Relaxed structures: In0.125Ga0.875As/In0.375Al0.625P on GaAs(001)

Each layer is strained to the substrate's lattice, and an alloy is one quasirandom cell.

A superlattice of the two layers (Al15As24Ga20In13P24), relaxed in r2SCAN:
96
Lattice="7.9917 0 0 0 7.9917 0 0 0 34.0012" pbc="T T T"
Ga 0.023 4.062 0.688
Ga 3.976 4.052 0.735
In 0.025 7.926 0.682
Ga 3.969 7.93 0.71
As 6.007 4.12 2.082
As 1.988 4.028 2.178
As 5.906 7.872 2.152
As 2.081 7.972 2.25
Ga 2.011 2.018 3.61
In 5.988 2.018 3.583
Ga 5.981 5.978 3.642
Ga 2.008 5.983 3.653
As 0.086 1.999 5.104
As 3.915 2.007 5.118
As 3.997 5.981 5.073
As 7.988 5.995 5.055
Ga 0.014 4.006 6.494
Ga 3.984 4.003 6.493
Ga 0.013 7.983 6.493
Ga 3.983 7.982 6.495
As 5.995 0.002 7.904
As 2.012 4.008 7.906
As 5.982 3.994 7.887
As 1.997 7.982 7.923
Ga 2.011 2.01 9.315
Ga 5.981 2.009 9.316
Ga 2.01 5.985 9.318
Ga 5.979 5.983 9.317
As 0.002 2.083 10.693
As 0.01 5.913 10.686
As 3.995 1.987 10.76
As 3.981 6.004 10.752
Ga 0.022 4.003 12.184
Ga 3.984 4 12.154
In 0.022 7.99 12.213
Ga 3.978 7.985 12.201
As 5.981 4.06 13.542
As 2.024 3.981 13.626
As 5.897 7.916 13.67
As 2.098 0.021 13.754
Ga 2.047 2.037 15.147
Ga 2.038 5.961 15.073
Ga 5.953 5.951 15.068
In 5.958 2.032 15.152
As 7.99 5.897 16.414
As 3.996 5.968 16.537
As 0.102 2.088 16.606
As 3.905 2.006 16.731
Al 0.02 4.062 18.01
Al 3.98 4.054 18.044
In 0.018 7.921 18.035
Al 3.979 7.921 18.027
P 1.993 4.133 19.35
P 6.001 4.11 19.312
P 5.881 7.88 19.425
P 2.114 7.865 19.462
In 2.034 2.034 20.784
In 5.958 2.032 20.779
Al 2.028 5.962 20.846
Al 5.963 5.96 20.807
P 7.982 5.989 22.087
P 7.99 1.993 22.238
P 4.005 5.875 22.201
P 3.998 2.103 22.353
Al 3.998 4.022 23.696
In 7.988 4.028 23.699
In 3.998 7.953 23.693
In 7.988 7.951 23.695
P 2.108 4.008 25.125
P 5.882 4.006 25.129
P 1.997 7.986 25.236
P 5.993 7.987 25.24
Al 2.028 2.03 26.48
Al 5.962 2.03 26.48
Al 2.028 5.967 26.471
Al 5.961 5.967 26.47
P 7.989 2.111 27.748
P 7.99 5.877 27.701
P 3.996 6.002 27.812
P 3.997 1.992 27.857
Al 3.998 4.023 29.132
In 7.986 7.965 29.137
Al 7.987 4.023 29.152
Al 3.997 7.965 29.172
P 2.014 4.086 30.436
P 5.974 4.092 30.453
P 2.09 7.907 30.56
P 5.897 7.901 30.576
In 2.036 2.041 31.936
In 5.953 2.039 31.947
Al 2.028 5.956 31.89
Al 5.957 5.956 31.925
P 0.016 5.891 33.167
P 3.97 5.969 33.296
P 0.003 2.102 33.401
P 3.989 2.008 33.525
